Relaxed point defects in AgAl3As2Se2 (P-4m2)

Each is one defect in a periodic cell, named by the atoms that it adds and removes. Nearby atoms may have rearranged, and its site needn't be the most stable one. Unless it was free, the lattice is the bulk crystal's, which may come from another functional.

One Se vacancy (Ag8Al24As16Se15, charge +2), relaxed in r2SCAN:
63
Lattice="7.9779 7.9779 0 -7.9779 7.9779 0 0 0 11.9621" pbc="T T T"
Ag 4.042 4.043 0.01
Ag -3.938 7.936 0.008
Ag 3.769 7.93 0.005
Ag 3.777 12.02 0.004
Ag -0.069 4.605 0.444
Ag -0.064 15.341 0.449
Se 2.071 3.999 1.74
Se -5.904 7.976 1.743
Se 5.822 7.99 1.75
Se -2.156 3.983 1.754
Se -1.961 7.969 1.754
Se 1.885 7.971 1.769
Se -1.96 11.986 1.755
Se 1.89 11.981 1.767
Al -5.963 5.989 3.143
Al -1.991 5.975 3.133
Al 2.015 5.983 3.142
Al 5.987 6.002 3.134
Al -5.945 9.978 3.119
Al -1.946 9.976 3.119
Al 1.975 9.977 3.13
Al 5.967 9.974 3.132
As 0.016 1.999 4.494
As -3.95 9.975 4.534
As 3.974 9.978 4.546
As -3.975 5.99 4.554
As 0.009 5.959 4.551
As 4.003 5.984 4.554
As 0.01 9.975 4.577
As 0.009 13.993 4.551
Al 0.012 0.046 5.936
Al 0.018 3.951 5.937
Al -3.936 7.98 5.953
Al 0.015 7.961 5.968
Al 3.964 7.975 5.953
Al -3.937 11.971 5.951
Al 0.014 11.991 5.966
Al 3.963 11.978 5.956
As -1.982 4.01 7.375
As 2.016 4.007 7.379
As -5.965 7.966 7.376
As -1.961 7.982 7.422
As 1.991 7.979 7.423
As 5.993 7.963 7.377
As -1.962 11.972 7.421
As 1.988 11.974 7.424
Al -5.395 9.975 8.51
Al 5.45 9.976 8.518
Al -5.915 5.989 8.824
Al -1.994 5.985 8.822
Al 2.062 5.985 8.823
Al 5.985 5.989 8.824
Al -1.868 9.977 8.84
Al 1.918 9.976 8.842
Se 0.034 5.768 10.137
Se 0.037 14.185 10.137
Se -3.953 5.983 10.215
Se 4.024 5.992 10.213
Se -3.845 9.979 10.252
Se 0.023 9.977 10.321
Se 3.897 9.975 10.255
Ag -0.087 7.75 11.856
Ag -0.085 12.204 11.858

One Se vacancy (Ag8Al24As16Se15, charge -2), relaxed in r2SCAN:
63
Lattice="7.9779 7.9779 0 -7.9779 7.9779 0 0 0 11.9621" pbc="T T T"
Ag -0.053 7.909 0.004
Ag -0.06 12.043 0.005
Ag -3.926 4 0.116
Ag 3.843 4.017 0.091
Ag -4.141 7.954 0.093
Ag 4.044 7.976 0.115
Se -1.839 3.985 1.709
Se 6.136 7.988 1.704
Se 1.85 3.984 1.76
Se -6.131 7.99 1.762
Se -2.011 7.959 1.778
Se 1.98 7.957 1.787
Se -2.012 11.995 1.782
Se 1.981 11.995 1.783
Al -1.945 1.996 3.094
Al 1.991 1.999 3.143
Al -1.971 5.924 3.142
Al 6.006 6.055 3.143
Al -1.986 9.975 3.144
Al 2.01 9.978 3.147
Al 1.995 5.937 3.168
Al -5.984 6.035 3.167
As 4.024 9.978 4.534
As 0.007 1.999 4.603
As -3.97 5.979 4.57
As 0.003 5.951 4.614
As 4.009 5.995 4.573
As -3.977 9.976 4.562
As 0.01 9.976 4.568
As 0.003 14.001 4.615
Al -3.959 3.976 6.004
Al 3.982 3.99 6.009
Al -3.994 7.984 6.008
Al -0.003 7.968 5.994
Al 4.022 8.001 6.003
Al 0 11.984 5.995
Al 0.003 0.038 6.083
Al 0.005 3.959 6.084
As -1.985 7.983 7.438
As 1.993 7.983 7.417
As -1.985 11.971 7.436
As 1.993 11.969 7.421
As -2.016 3.906 7.506
As 2.032 3.918 7.486
As -5.946 8.058 7.483
As 5.962 8.068 7.507
Al -5.949 6.017 8.814
Al -1.994 5.955 8.827
Al 2.028 5.959 8.814
Al 5.984 6.019 8.827
Al -1.966 9.977 8.872
Al 1.932 9.975 8.852
Al 1.988 1.998 9.208
Al 5.946 9.977 9.252
Se 0.023 5.862 10.241
Se -3.973 5.979 10.236
Se 4.005 5.995 10.236
Se 0.024 14.087 10.241
Se -3.807 9.974 10.342
Se -0.006 9.977 10.277
Se 3.767 9.977 10.332
Ag -0.031 0.713 10.454
Ag -0.037 3.279 10.452

One Se vacancy (Ag8Al24As16Se15, charge +1, atomic moments summing to 0.3 μB), loosely relaxed in r2SCAN:
63
Lattice="7.9779 7.9779 0 -7.9779 7.9779 0 0 0 11.9621" pbc="T T T"
Ag 4.04 4.054 0.016
Ag -3.937 7.916 0.016
Ag 3.777 7.909 0.006
Ag 3.78 12.038 0.004
Ag -0.06 4.606 0.403
Ag -0.068 15.347 0.405
Se 2.057 4.004 1.748
Se -5.924 7.972 1.747
Se -2.14 3.988 1.755
Se -1.963 7.969 1.76
Se 1.891 7.977 1.773
Se 5.835 7.988 1.758
Se -1.959 11.983 1.756
Se 1.9 11.977 1.775
Al -2.008 5.983 3.145
Al 5.969 5.989 3.143
Al -5.952 9.976 3.12
Al -1.97 9.977 3.125
Al 1.968 9.976 3.14
Al 5.966 9.978 3.136
Al -5.958 5.989 3.158
Al 2.019 5.988 3.157
As 0.008 1.997 4.508
As 0.001 5.971 4.542
As -3.967 9.978 4.529
As -0.001 13.982 4.54
As -3.977 6.016 4.575
As 4 5.96 4.573
As -0.004 9.978 4.576
As 3.97 9.976 4.551
Al 0.026 0.025 5.942
Al 0.024 3.97 5.941
Al 3.953 7.964 5.95
Al -3.967 8.027 6.008
Al 0.003 7.962 5.975
Al -3.967 11.928 6.009
Al 0.002 11.992 5.976
Al 3.953 11.988 5.951
As -1.992 4.014 7.365
As 1.981 4.022 7.389
As -5.996 7.952 7.389
As -1.96 7.973 7.429
As 1.984 7.99 7.421
As 5.986 7.961 7.364
As -1.96 11.979 7.431
As 1.984 11.963 7.42
Al -5.034 9.976 8.264
Al 5.493 9.976 8.525
Al -5.935 5.993 8.802
Al -1.992 5.984 8.819
Al 2.045 5.982 8.802
Al 5.986 5.991 8.819
Al -1.933 9.976 8.849
Al 1.92 9.977 8.845
Se 0.028 5.789 10.147
Se 0.027 14.162 10.149
Se -3.966 5.979 10.203
Se 4.013 5.994 10.204
Se -3.841 9.975 10.319
Se 0.021 9.976 10.305
Se 3.904 9.974 10.257
Ag -0.086 7.773 11.861
Ag -0.074 12.178 11.863

One Se vacancy (Ag8Al24As16Se15, charge -1, atomic moments summing to 0.4 μB), relaxed in r2SCAN:
63
Lattice="7.9779 7.9779 0 -7.9779 7.9779 0 0 0 11.9621" pbc="T T T"
Ag -0.064 7.933 0.041
Ag -0.07 12.02 0.039
Ag -3.925 4.001 0.136
Ag 3.823 4.012 0.104
Ag -4.16 7.958 0.105
Ag 4.046 7.974 0.134
Se -1.836 3.985 1.727
Se 6.139 7.99 1.724
Se 1.824 3.983 1.757
Se -6.154 7.991 1.761
Se -2.033 7.963 1.785
Se 1.982 7.963 1.791
Se -2.033 11.989 1.788
Se 1.981 11.988 1.787
Al -1.957 1.997 3.109
Al 1.982 2 3.14
Al -1.976 5.93 3.146
Al 6.001 6.048 3.146
Al 1.991 5.939 3.164
Al -5.987 6.031 3.163
Al -1.991 9.975 3.155
Al 2.006 9.977 3.157
As 0.004 1.998 4.61
As -3.976 5.983 4.579
As 0.003 5.974 4.613
As 4.002 5.992 4.58
As -3.989 9.976 4.568
As 0.006 9.976 4.577
As 4.016 9.976 4.552
As 0.002 13.979 4.613
Al -3.979 3.978 6.007
Al -3.981 7.988 6.009
Al 0 7.979 6.01
Al 4.001 7.997 6.007
Al -3.983 11.964 6.009
Al 0.002 11.974 6.011
Al 0.005 0.021 6.054
Al 0.007 3.976 6.053
As 1.995 7.988 7.442
As 1.995 11.963 7.445
As -2.004 3.946 7.482
As 2.02 3.95 7.477
As -5.957 8.025 7.476
As -1.986 7.989 7.454
As 5.974 8.028 7.485
As -1.986 11.964 7.451
Al -5.95 5.998 8.841
Al -1.996 5.974 8.847
Al 2.027 5.978 8.841
Al 5.982 5.999 8.848
Al -1.965 9.977 8.888
Al 1.98 9.975 8.88
Al -5.96 9.976 9.057
Al 5.97 9.977 9.073
Se 0.02 5.881 10.267
Se -3.973 5.979 10.255
Se 4.004 5.994 10.256
Se -3.875 9.975 10.322
Se 0.014 9.976 10.294
Se 3.888 9.977 10.318
Se 0.02 14.073 10.267
Ag 0.003 0.708 10.378
Ag -0.001 3.292 10.377

One As vacancy (Ag8Al24As15Se16, charge -3), loosely relaxed in r2SCAN:
63
Lattice="7.9779 7.9779 0 -7.9779 7.9779 0 0 0 11.9621" pbc="T T T"
Ag -0.059 4.001 0.041
Ag -0.066 7.924 0.006
Ag -4.203 7.96 0.059
Ag 4.093 7.973 0.074
Ag 7.887 7.996 0.062
Se -2.124 4.093 1.666
Se 2.033 4.053 1.699
Se 2 8.029 1.722
Se -2.048 8.055 1.728
Se 1.917 12.036 1.803
Se -1.992 12.058 1.814
Se -6.074 8.114 1.901
Se 6.028 8.15 1.925
Al -1.945 6.032 3.102
Al 1.965 6.009 3.112
Al -6 6.077 3.196
Al 6.029 6.097 3.213
Al -1.995 10.021 3.165
Al 1.987 10.002 3.15
Al 1.768 2.216 3.399
Al -1.808 2.31 3.372
As 0.007 5.783 4.532
As 3.966 9.995 4.535
As -3.959 5.993 4.551
As 3.985 5.994 4.558
As -3.974 9.991 4.55
As 0.004 9.97 4.573
As 0.02 14.119 4.671
Al -0.055 2.86 5.202
Al 0.016 7.846 5.909
Al 0.029 0.362 6.037
Al -3.938 3.975 6.001
Al 3.972 3.975 6.012
Al -3.974 7.995 5.978
Al 4.021 8.002 5.969
Al 0.017 12.015 5.994
As -1.821 3.883 7.223
As 1.88 3.886 7.261
As -1.958 7.934 7.39
As 2.001 7.932 7.378
As 5.99 7.946 7.445
As -1.977 11.953 7.431
As 2.017 11.957 7.426
As -5.942 7.953 7.455
Al -1.927 5.848 8.702
Al 1.993 5.859 8.716
Al -1.97 2.017 8.776
Al -5.926 5.972 8.848
Al -1.952 9.928 8.813
Al 2.022 9.926 8.799
Al -5.921 9.997 8.801
Al -1.985 13.951 8.847
Se 0.035 1.993 10.209
Se -3.903 5.98 10.186
Se 0.03 5.964 10.161
Se 3.979 5.985 10.197
Se 4.006 9.946 10.203
Se -3.922 9.953 10.231
Se 0.042 9.955 10.213
Se 0.035 13.981 10.236
Ag 3.785 11.958 11.918
Ag 3.99 4.01 11.952
Ag -0.094 11.966 11.959

One As vacancy (Ag8Al24As15Se16, charge +1), relaxed in r2SCAN:
63
Lattice="7.9779 7.9779 0 -7.9779 7.9779 0 0 0 11.9621" pbc="T T T"
Ag 3.941 3.961 0.035
Ag -4.015 4.065 0.005
Ag 3.954 7.909 0.004
Ag -4.04 8.007 0.034
Ag -0.041 8.007 0.022
Ag -0.044 11.943 0.024
Se 1.879 3.995 1.698
Se -6.095 7.973 1.702
Se -1.984 3.941 1.817
Se -1.998 7.97 1.775
Se 1.993 7.963 1.765
Se 5.994 8.025 1.812
Se -1.998 11.974 1.778
Se 1.995 11.984 1.762
Al -5.434 9.975 2.718
Al 2.038 9.975 3.125
Al -5.974 5.99 3.162
Al -1.961 5.974 3.164
Al 2.003 5.975 3.161
Al -1.896 9.97 3.152
Al 5.977 9.97 3.225
Al -1.964 13.974 3.164
As -3.975 5.979 4.549
As 0.016 5.828 4.586
As 4 5.986 4.55
As -3.925 9.972 4.561
As 0.068 9.973 4.58
As 3.999 9.974 4.61
As 0.014 14.117 4.584
Al -0.061 0.332 5.922
Al -0.059 3.655 5.922
Al -3.999 4.006 6.012
Al 3.979 4.01 5.98
Al 0.011 7.911 5.987
Al -3.999 7.955 5.979
Al 3.983 7.963 6.01
Al 0.014 12.036 5.986
As 1.962 3.936 7.362
As -2 3.958 7.414
As -6.017 8.032 7.36
As -1.997 7.979 7.393
As 1.992 7.969 7.425
As 5.978 8.007 7.416
As -1.995 11.968 7.391
As 1.99 11.974 7.43
Al -5.997 6.017 8.799
Al -1.972 5.983 8.805
Al 1.98 5.952 8.8
Al -5.938 9.972 8.833
Al -1.965 9.974 8.817
Al 2.004 9.97 8.848
Al -1.971 13.962 8.807
Al 5.947 9.972 8.862
Se 0.016 1.993 10.187
Se 3.996 5.946 10.182
Se -3.982 6.023 10.182
Se 0.007 6.013 10.207
Se -3.948 9.973 10.218
Se 0.01 9.975 10.217
Se 0.009 13.934 10.208
Se 3.98 9.975 10.271
Ag -0.212 3.99 11.867
Ag 7.781 7.977 11.873

One As vacancy (Ag8Al24As15Se16, charge -1), relaxed in r2SCAN:
63
Lattice="7.9779 7.9779 0 -7.9779 7.9779 0 0 0 11.9621" pbc="T T T"
Ag -3.961 7.943 0.008
Ag 3.877 7.931 0.038
Ag -0.062 8.014 0.027
Ag -0.068 11.934 0.023
Ag -3.95 12 0.006
Ag 3.884 12.014 0.041
Se -2.005 3.997 1.731
Se 1.995 4.039 1.662
Se -5.986 7.927 1.666
Se 5.97 7.971 1.728
Se -1.989 7.962 1.815
Se 1.95 7.971 1.817
Se -1.987 11.985 1.819
Se 1.949 11.976 1.811
Al -1.342 1.994 3.037
Al 1.475 1.996 2.951
Al -1.951 5.936 3.168
Al 1.977 5.933 3.156
Al -6.002 6.03 3.157
Al 6.025 6.035 3.168
Al -2.091 9.972 3.181
Al 2.132 9.976 3.182
As -4.266 9.972 4.45
As 0.017 9.973 4.549
As 4.301 9.973 4.459
As 0.012 5.717 4.632
As -3.981 5.984 4.556
As 3.996 5.983 4.557
As 0.01 14.228 4.632
Al -3.929 3.947 5.945
Al 3.933 3.949 5.94
Al 0.008 7.888 5.95
Al -4.044 8.018 5.939
Al 4.052 8.021 5.944
Al 0.011 12.058 5.95
Al -0.027 0.528 6.067
Al -0.025 3.464 6.068
As -2.011 11.957 7.348
As 1.993 3.951 7.442
As -5.986 8.018 7.438
As -2.012 7.989 7.351
As 2.023 7.99 7.355
As 2.022 11.955 7.359
As -2.001 3.959 7.462
As 5.978 8.009 7.464
Al -5.971 5.974 8.779
Al -1.984 6.001 8.786
Al 2.007 5.997 8.78
Al -1.963 9.974 8.785
Al 2.007 9.971 8.798
Al -1.983 13.944 8.786
Al -5.919 9.972 8.899
Al 5.953 9.974 8.913
Se -3.975 5.981 10.179
Se 4.004 5.986 10.179
Se 0.016 6.057 10.166
Se -3.898 9.972 10.249
Se 0.02 9.973 10.183
Se 0.016 13.891 10.165
Se 0.023 1.995 10.261
Se 3.944 9.973 10.274
Ag -0.079 4.082 11.931
Ag -0.079 15.864 11.932

One As vacancy (Ag8Al24As15Se16, charge -2, atomic moments summing to 0.4 μB), relaxed in r2SCAN:
63
Lattice="7.9779 7.9779 0 -7.9779 7.9779 0 0 0 11.9621" pbc="T T T"
Ag 3.965 4.028 0.031
Ag -0.068 4.065 0.007
Ag -4.018 7.944 0.033
Ag 3.87 7.941 0.022
Ag -0.072 7.994 0.021
Ag -0.075 11.951 0.019
Ag 3.875 12 0.02
Ag -0.064 15.881 0.006
Se -2.037 3.985 1.729
Se 1.971 3.984 1.73
Se -6.007 7.982 1.732
Se 5.942 7.983 1.727
Se -1.998 7.966 1.809
Se 1.941 7.968 1.808
Se -1.997 11.98 1.81
Se 1.942 11.978 1.804
Al -1.96 5.926 3.145
Al 1.981 5.924 3.143
Al -5.998 6.041 3.144
Al 6.018 6.043 3.145
Al -1.443 1.995 3.173
Al 1.429 1.995 3.213
Al -2.064 9.972 3.205
Al 2.086 9.975 3.195
As -4.18 9.973 4.469
As 4.207 9.972 4.461
As 0.011 5.714 4.608
As -3.978 5.987 4.555
As 4 5.981 4.555
As 0.016 9.973 4.562
As 0.01 14.232 4.608
Al 0.016 0.603 5.949
Al 0.015 3.388 5.95
Al -3.928 3.947 5.941
Al 0.014 7.875 5.947
Al -4.016 8.024 5.947
Al 4.052 8.02 5.942
Al -4.017 11.923 5.947
Al 0.016 12.071 5.948
As 1.988 3.949 7.414
As -1.954 3.954 7.406
As -5.989 8.018 7.412
As -1.992 7.977 7.369
As 2.026 7.978 7.36
As 6.026 8.014 7.407
As -1.992 11.969 7.366
As 2.026 11.968 7.364
Al -5.963 5.994 8.776
Al -1.969 5.971 8.776
Al 2.015 5.975 8.774
Al -1.958 9.974 8.791
Al 2.012 9.972 8.786
Al -1.968 13.974 8.774
Al -5.918 9.972 8.873
Al 5.98 9.973 8.86
Se 0.028 1.995 10.247
Se -3.963 5.988 10.175
Se 0.026 6.027 10.171
Se 4.015 5.981 10.173
Se -3.901 9.974 10.248
Se 0.031 9.972 10.188
Se 3.965 9.97 10.235
Se 0.026 13.918 10.171

One As vacancy (Ag8Al24As15Se16, charge -4, atomic moments summing to 0.4 μB), loosely relaxed in r2SCAN:
63
Lattice="7.9779 7.9779 0 -7.9779 7.9779 0 0 0 11.9621" pbc="T T T"
Ag 3.776 4.064 0.032
Ag -4.17 7.933 0.009
Ag -0.081 7.97 0.031
Ag 3.933 11.942 0.007
Ag -0.097 11.972 0.033
Ag -0.023 4.041 0.059
Ag 4.02 7.948 0.057
Ag 7.879 7.92 0.061
Se -2.037 4.041 1.759
Se -6.036 7.953 1.796
Se -2.056 8.026 1.757
Se 1.978 7.982 1.759
Se 1.962 11.932 1.764
Se -2.057 11.985 1.773
Se 1.938 3.945 1.853
Se 5.976 8.045 1.86
Al -1.955 6.005 3.129
Al 1.965 5.953 3.138
Al 1.977 13.961 3.133
Al 6.027 6.028 3.152
Al -2.072 9.996 3.197
Al 2.077 9.958 3.184
Al -1.387 2.18 3.459
Al 1.319 1.88 3.562
As -4.137 9.966 4.509
As 0.012 9.975 4.542
As 4.154 9.991 4.487
As 0 5.878 4.593
As -3.977 5.99 4.556
As 3.997 5.982 4.557
As 0.021 14.059 4.604
Al -0.097 3.355 5.597
Al 0.144 0.543 5.681
Al 0.026 7.929 5.938
Al 4.081 8.021 5.946
Al 3.944 3.947 5.968
Al -3.931 3.962 5.965
Al -3.994 8.015 5.975
Al 0.014 12.009 5.951
As 1.901 3.943 7.329
As 6.123 8.014 7.317
As -1.912 3.977 7.352
As -5.992 7.981 7.399
As -1.965 7.981 7.397
As 2.043 7.974 7.366
As -1.993 11.966 7.384
As 2.02 11.961 7.392
Al 2.019 5.931 8.742
Al 6.027 6.033 8.744
Al -1.94 1.997 8.772
Al -1.952 5.946 8.771
Al -5.947 6.001 8.793
Al -5.943 9.978 8.802
Al -1.97 9.979 8.812
Al 2.04 9.957 8.796
Se 0.036 1.993 10.235
Se -3.944 5.97 10.191
Se 0.044 6.004 10.18
Se 4.027 5.992 10.155
Se 4.03 9.942 10.195
Se -3.941 9.991 10.235
Se 0.043 9.974 10.198
Se 0.026 13.943 10.186

One Ag vacancy (Ag7Al24As16Se16, charge -1), relaxed in r2SCAN:
63
Lattice="7.9779 7.9779 0 -7.9779 7.9779 0 0 0 11.9621" pbc="T T T"
Ag -4.19 7.977 0.056
Ag 4.056 7.977 0.089
Se -2.01 3.984 1.74
Se 1.954 3.981 1.749
Se -6.16 7.979 1.735
Se -2.049 7.98 1.733
Se 1.987 7.979 1.733
Se 6.147 7.98 1.691
Se -2.009 11.975 1.74
Se 1.953 11.977 1.749
Al -5.978 6.022 3.118
Al -1.984 5.979 3.118
Al 2.009 5.979 3.121
Al 6.01 6.033 3.096
Al -5.978 9.937 3.118
Al 6.009 9.927 3.097
Al -1.985 9.98 3.119
Al 2.009 9.98 3.121
As -3.977 5.983 4.544
As 0.011 5.988 4.544
As 4.011 5.988 4.532
As -3.977 9.978 4.544
As 0.012 9.971 4.545
As 4.01 9.971 4.532
As 0.009 2.006 4.558
As 0.01 13.954 4.557
Al -3.974 3.985 5.976
Al 0.012 3.995 5.984
Al -7.966 7.98 5.976
Al -3.974 7.981 5.975
Al 0.009 7.979 5.977
Al 4.003 7.979 5.97
Al -3.973 11.975 5.977
Al 0.013 11.965 5.984
As -1.982 3.987 7.419
As 2.01 3.989 7.416
As -5.965 7.98 7.4
As -1.981 7.98 7.415
As 2.005 7.98 7.405
As 5.991 7.98 7.401
As -1.981 11.972 7.419
As 2.01 11.969 7.417
Al -1.928 1.987 8.849
Al 1.975 1.99 8.847
Al -1.977 5.983 8.837
Al 2.026 5.986 8.832
Al -1.978 9.976 8.837
Al 2.025 9.973 8.833
Al -1.928 13.973 8.848
Al 1.975 13.969 8.846
Se 0.025 1.85 10.245
Se -3.973 5.998 10.213
Se 0.028 5.965 10.221
Se 4.022 6.004 10.212
Se -3.974 9.959 10.215
Se 0.027 9.995 10.222
Se 4.023 9.953 10.212
Se 0.025 14.11 10.244
Ag -0.077 3.874 11.895
Ag -0.079 12.088 11.893
Ag 3.913 3.996 11.955
Ag -0.079 7.98 11.96
Ag 3.911 11.961 11.954

One Al vacancy (Ag8Al23As16Se16, charge -3), relaxed in r2SCAN:
63
Lattice="7.9779 7.9779 0 -7.9779 7.9779 0 0 0 11.9621" pbc="T T T"
Ag 3.757 4.057 0.046
Ag -0.116 7.964 0.027
Ag 3.933 7.969 0.019
Ag -0.125 11.983 0.025
Ag 3.929 11.978 0.015
Ag 0.045 4.078 0.074
Ag -4.22 7.908 0.05
Ag 0.059 15.889 0.066
Se 1.957 8.03 1.743
Se 1.953 11.915 1.74
Se -2.028 3.987 1.77
Se 1.94 4.026 1.828
Se -6.037 7.941 1.833
Se -2.053 7.983 1.774
Se 5.957 7.982 1.767
Se -2.056 11.962 1.777
Al -5.976 5.986 3.058
Al 2.002 5.978 3.057
Al -1.862 1.993 3.217
Al -1.986 5.985 3.151
Al -2.098 9.971 3.234
Al 2.008 9.974 3.152
Al -1.986 13.963 3.15
As 0.243 1.995 4.398
As -4.167 9.973 4.459
As 4.02 9.973 4.548
As -3.994 5.981 4.56
As 0.024 5.989 4.559
As 3.984 5.989 4.56
As 0.001 9.973 4.556
As 0.024 13.955 4.559
Al 0.03 0.098 5.89
Al 0.031 3.891 5.891
Al -3.974 8.065 5.916
Al -3.975 11.882 5.915
Al -3.963 3.99 5.972
Al 0.002 7.977 5.978
Al 4.019 7.979 5.974
Al 0.005 11.969 5.98
As -1.953 3.982 7.386
As 2.01 3.981 7.4
As -5.969 7.988 7.398
As -1.994 7.984 7.406
As 2.012 7.983 7.404
As 6.028 7.987 7.39
As -1.994 11.962 7.404
As 2.013 11.962 7.409
Al -1.941 1.997 8.816
Al -5.958 5.999 8.8
Al -1.964 5.977 8.788
Al 2.022 5.971 8.8
Al -5.96 9.973 8.837
Al -1.988 9.973 8.832
Al 2.021 9.971 8.823
Al -1.963 13.968 8.789
Se 0.022 2.001 10.246
Se -3.953 5.972 10.182
Se 0.022 5.998 10.184
Se 4.026 5.997 10.183
Se 0.027 9.973 10.215
Se 4.026 9.972 10.201
Se 0.022 13.952 10.186
Se -3.961 9.972 10.251

One Al vacancy (Ag8Al23As16Se16, charge -2, atomic moments summing to 0.6 μB), loosely relaxed in r2SCAN:
63
Lattice="7.9779 7.9779 0 -7.9779 7.9779 0 0 0 11.9621" pbc="T T T"
Ag 3.704 4.084 0.046
Ag -4.278 7.883 0.048
Ag -0.11 7.98 0.019
Ag 3.954 7.971 0.022
Ag -0.117 11.967 0.016
Ag 3.955 11.975 0.018
Ag 0.098 4.078 0.085
Ag -7.869 7.9 0.079
Se -2.074 7.968 1.736
Se 1.965 8.023 1.73
Se 6.002 7.979 1.75
Se 1.963 11.924 1.725
Se -2.075 11.978 1.739
Se -1.981 3.989 1.754
Se 1.963 3.977 1.9
Se -6.015 7.991 1.904
Al -1.978 5.987 3.143
Al 1.998 5.99 3.067
Al -2.094 9.972 3.146
Al 2.011 9.975 3.138
Al -1.978 13.962 3.143
Al 1.997 13.952 3.068
Al -1.83 1.993 3.192
As 0.261 1.997 4.435
As -3.992 5.962 4.544
As 3.987 6.008 4.544
As -4.129 9.974 4.499
As -0.023 9.973 4.532
As 4.044 9.973 4.529
As 0.02 5.996 4.558
As 0.02 13.95 4.558
Al 0.027 0.08 5.909
Al 0.03 3.912 5.911
Al 3.954 3.967 5.93
Al -4.022 8.003 5.931
Al -3.963 3.979 5.972
Al -0.007 7.984 5.97
Al 4.019 7.99 5.972
Al -0.004 11.961 5.971
As -1.957 3.976 7.391
As 1.994 3.989 7.424
As -5.986 7.979 7.42
As -2.012 7.996 7.387
As 2.007 7.993 7.393
As 6.023 7.992 7.394
As -2.012 11.951 7.384
As 2.007 11.953 7.397
Al -1.943 1.996 8.832
Al -5.958 5.98 8.805
Al -1.968 5.982 8.782
Al 2.02 5.991 8.805
Al -2.008 9.974 8.833
Al 2.017 9.972 8.824
Al -1.967 13.963 8.783
Al -5.96 9.972 8.853
Se -3.951 5.97 10.182
Se 0.021 6.005 10.188
Se 4.027 6 10.182
Se 0.014 9.973 10.202
Se 4.022 9.972 10.207
Se 0.021 13.943 10.188
Se 0.028 1.998 10.265
Se -3.971 9.973 10.266

One interstitial Se atom (Ag8Al24As16Se17, charge -2), relaxed in r2SCAN:
65
Lattice="7.9779 7.9779 0 -7.9779 7.9779 0 0 0 11.9621" pbc="T T T"
Ag -0.1 15.403 0.355
Ag -0.09 4.697 0.531
Se -0.017 2.048 1.076
Se -2.339 4.266 1.836
Se 2.226 4.295 1.811
Se -5.823 7.704 1.81
Se 5.699 7.722 1.822
Se -1.977 8.047 1.774
Se 1.921 8.05 1.783
Se -1.965 11.913 1.781
Se 1.915 11.91 1.775
Al -1.721 2.005 2.828
Al 1.713 2.012 2.804
Al -2.009 6.113 3.21
Al 2.112 6.133 3.228
Al -1.991 9.978 3.195
Al 2.046 9.984 3.187
Al 2.105 13.829 3.219
Al -2.005 13.852 3.211
As -4.107 9.974 4.417
As 4.146 9.973 4.434
As 0.016 2.001 4.596
As 0.044 6.028 4.566
As 0.03 9.976 4.601
As 0.045 13.92 4.571
As -3.942 5.995 4.676
As 4.045 5.984 4.679
Al -3.929 3.931 5.944
Al -3.98 8.051 5.941
Al -3.976 11.896 5.939
Al 0.04 4.005 5.963
Al -7.94 7.969 5.959
Al 0.031 7.988 6.019
Al 4.057 8.04 5.95
Al 0.034 11.96 6.023
As -1.969 3.998 7.366
As 2.049 3.999 7.366
As -5.935 7.967 7.364
As -1.984 8.003 7.411
As 2.051 7.998 7.406
As 6.015 7.966 7.373
As -1.983 11.936 7.415
As 2.052 11.943 7.414
Al -1.883 1.994 8.731
Al 1.986 1.993 8.726
Al -5.903 5.994 8.783
Al -1.98 5.972 8.781
Al 2.077 5.974 8.781
Al -1.976 13.968 8.784
Al -1.939 9.966 8.86
Al 2.042 9.966 8.852
Se 0.054 1.962 9.987
Se 0.047 5.858 10.113
Se 0.048 13.986 10.13
Se -3.941 6.001 10.2
Se 4.038 5.982 10.199
Se -3.978 9.968 10.167
Se 4.074 9.968 10.165
Se 0.053 9.917 10.27
Ag -0.071 7.726 11.935
Ag 3.802 8.003 11.914
Ag -3.943 11.917 11.927
Ag 3.781 11.944 11.882
Ag -0.079 12.054 11.909
Ag -3.997 8.033 11.956

One interstitial Se atom (Ag8Al24As16Se17, charge -1, atomic moments summing to 0.7 μB), relaxed in r2SCAN:
65
Lattice="7.9779 7.9779 0 -7.9779 7.9779 0 0 0 11.9621" pbc="T T T"
Ag -4.008 8.009 0.006
Ag 3.87 7.998 0.002
Ag -0.052 4.668 0.489
Se 0.01 2.136 1.2
Se -2.297 4.248 1.818
Se 2.244 4.264 1.804
Se -5.895 7.754 1.776
Se 5.854 7.77 1.761
Se -1.988 8.038 1.77
Se 1.947 8.047 1.774
Se -1.975 11.913 1.772
Se 1.927 11.913 1.764
Al -1.771 2.009 2.921
Al 1.801 2.004 2.914
Al -2.023 6.114 3.215
Al 2.08 6.127 3.218
Al -1.988 9.976 3.188
Al 2.039 9.986 3.183
Al -1.991 13.869 3.178
Al 2.058 13.851 3.187
As -4.081 9.968 4.452
As 4.126 9.968 4.455
As 0.022 1.994 4.628
As -3.979 5.991 4.643
As 0.028 6.01 4.563
As 4.041 5.993 4.636
As 0.026 9.971 4.593
As 0.029 13.923 4.569
Al -3.94 3.94 5.948
Al -3.98 11.918 5.943
Al 0.032 4.002 5.986
Al -7.947 7.956 5.979
Al -3.991 8.025 5.954
Al 0.023 7.978 6.009
Al 4.051 8.023 5.957
Al 0.029 11.956 6.016
As -1.978 3.993 7.384
As 2.04 3.994 7.386
As -5.948 7.945 7.387
As -1.991 7.982 7.402
As 2.043 7.98 7.395
As 6.01 7.95 7.389
As -1.987 11.931 7.408
As 2.044 11.934 7.411
Al -1.925 1.979 8.745
Al -5.974 9.952 8.743
Al -5.917 5.967 8.802
Al -1.991 5.969 8.798
Al 2.076 5.975 8.796
Al 2.041 9.95 8.836
Al -1.958 9.951 8.838
Al -1.978 13.946 8.797
Se 0.042 1.975 10.027
Se 0.043 5.897 10.134
Se -3.951 5.99 10.212
Se 4.037 5.996 10.21
Se -3.977 9.949 10.178
Se 0.043 9.884 10.228
Se 4.057 9.951 10.178
Se 0.039 13.896 10.169
Ag -3.922 11.927 11.894
Ag -0.081 11.904 11.924
Ag 3.796 11.933 11.888
Ag -0.06 15.797 11.936
Ag -0.063 7.784 11.957
